Relaxed structures: Cu(111) on BaO-ended BaZrO3(001) (cubic perovskite structure)

The metal film is strained to fit the substrate, and the learned potential PET-MAD placed it. DFT then relaxed the substrate's upper half and the film's two nearest planes, with the rest of the film rigid.

The strained film alone (40 Cu atoms), relaxed in r2SCAN+rVV10:
40
Lattice="4.1933 0 0 0 12.5798 0 0 0 26.2506" pbc="T T F"
Cu 0.231 0.02 14.482
Cu 2.343 1.278 14.464
Cu 0.243 2.538 14.475
Cu 2.335 3.793 14.473
Cu 0.235 5.053 14.478
Cu 2.322 6.311 14.469
Cu 0.229 7.569 14.478
Cu 2.326 8.828 14.47
Cu 0.231 10.082 14.475
Cu 2.33 11.351 14.476
Cu 3.792 1.282 16.544
Cu 1.697 2.541 16.548
Cu 3.795 3.796 16.545
Cu 1.701 5.057 16.538
Cu 3.798 6.312 16.548
Cu 1.701 7.568 16.537
Cu 3.795 8.829 16.546
Cu 1.697 10.088 16.54
Cu 3.792 11.343 16.544
Cu 1.691 0.028 16.552
Cu 3.175 0.023 18.621
Cu 1.079 1.281 18.621
Cu 3.175 2.539 18.621
Cu 1.079 3.797 18.621
Cu 3.175 5.055 18.621
Cu 1.079 6.313 18.621
Cu 3.175 7.571 18.621
Cu 1.079 8.829 18.621
Cu 3.175 10.087 18.621
Cu 1.079 11.345 18.621
Cu 0.38 0.023 20.677
Cu 2.476 1.281 20.677
Cu 0.38 2.539 20.677
Cu 2.476 3.797 20.677
Cu 0.38 5.055 20.677
Cu 2.476 6.313 20.677
Cu 0.38 7.571 20.677
Cu 2.476 8.829 20.677
Cu 0.38 10.087 20.677
Cu 2.476 11.345 20.677

The substrate's slab alone (6 Ba, 18 O and 6 Zr atoms), relaxed in r2SCAN+rVV10:
30
Lattice="4.1933 0 0 0 12.5798 0 0 0 26.2506" pbc="T T F"
O 2.096 0 5.5
O 0 2.097 5.503
Zr 2.097 2.097 5.516
O 2.096 4.193 5.5
O 0 6.29 5.503
Zr 2.097 6.29 5.516
O 2.096 8.386 5.5
O 0 10.483 5.503
Zr 2.097 10.483 5.516
Ba 0 0 7.491
O 2.097 2.097 7.491
Ba 0 4.193 7.491
O 2.097 6.29 7.491
Ba 0 8.387 7.491
O 2.097 10.483 7.491
O 2.097 0 9.643
O 0 2.095 9.643
O 2.097 4.193 9.643
O 0 6.289 9.643
O 2.097 8.386 9.643
O 0 10.482 9.643
Zr 2.095 2.1 9.67
Zr 2.095 6.294 9.67
Zr 2.095 10.487 9.67
Ba 4.186 0.018 11.556
Ba 4.186 4.211 11.556
Ba 4.186 8.405 11.556
O 2.103 2.081 11.696
O 2.103 6.274 11.696
O 2.103 10.467 11.696

The strained film alone (40 Cu atoms), relaxed in r2SCAN+rVV10:
40
Lattice="4.1933 0 0 0 12.5798 0 0 0 26.2506" pbc="T T F"
Cu 0.572 0.034 13.802
Cu 2.669 1.292 13.802
Cu 0.572 2.55 13.802
Cu 2.669 3.808 13.802
Cu 0.572 5.066 13.802
Cu 2.669 6.324 13.802
Cu 0.572 7.582 13.802
Cu 2.669 8.84 13.802
Cu 0.572 10.098 13.802
Cu 2.669 11.356 13.802
Cu 1.998 0.034 15.876
Cu 4.095 1.292 15.876
Cu 1.998 2.55 15.876
Cu 4.095 3.808 15.876
Cu 1.998 5.066 15.876
Cu 4.095 6.323 15.876
Cu 1.998 7.582 15.876
Cu 4.095 8.839 15.876
Cu 1.998 10.098 15.876
Cu 4.095 11.355 15.876
Cu 3.421 0.034 17.954
Cu 1.324 1.292 17.954
Cu 3.421 2.55 17.954
Cu 1.324 3.808 17.954
Cu 3.421 5.066 17.954
Cu 1.324 6.324 17.954
Cu 3.421 7.582 17.954
Cu 1.324 8.84 17.954
Cu 3.421 10.098 17.954
Cu 1.324 11.356 17.954
Cu 0.626 0.035 20.01
Cu 2.722 1.292 20.01
Cu 0.626 2.55 20.01
Cu 2.722 3.808 20.01
Cu 0.626 5.066 20.01
Cu 2.722 6.324 20.01
Cu 0.626 7.582 20.01
Cu 2.722 8.84 20.01
Cu 0.626 10.098 20.01
Cu 2.722 11.356 20.01
